Relaxed surfaces of GaN (F-43m)

Miller indices refer to the conventional cell with roughly a = 4.5 Å. A slab's termination, or an adsorbate's site, needn't be the most stable one. Unless it was free, the lattice is the bulk crystal's, which may come from another functional.

A (331) slab (15 Ga and 15 N atoms), relaxed in r2SCAN+rVV10 with the first 12 atoms held:
30
Lattice="3.1737 0 0 1.5868 6.9169 0 0 0 28.6129" pbc="T T F"
Ga 1.587 3.276 11.346
N 0 0 12.118
Ga 3.174 5.825 12.376
N 1.587 2.548 13.148
Ga 3.174 1.456 13.405
N 3.174 5.097 14.178
Ga 1.587 4.005 14.435
N 3.174 0.728 15.207
Ga 3.174 6.553 15.465
N 1.587 3.276 16.237
Ga 3.174 2.184 16.495
N 3.174 5.825 17.267
N 1.587 1.021 6.998
Ga 3.174 0.225 7.413
Ga 1.587 2.602 8.117
N 3.174 3.593 8.114
N 1.587 6.157 9.07
Ga 3.174 5.063 9.272
N 1.587 1.824 10.079
Ga 3.174 0.756 10.31
N 3.174 4.369 11.136
Ga 1.587 4.728 17.49
N 3.174 1.462 18.323
Ga 1.587 0.371 18.516
N 1.587 4.004 19.342
Ga 3.174 2.928 19.623
N 3.174 6.535 20.43
Ga 1.587 5.463 20.568
Ga 1.587 1.281 21.426
N 3.174 2.204 21.429
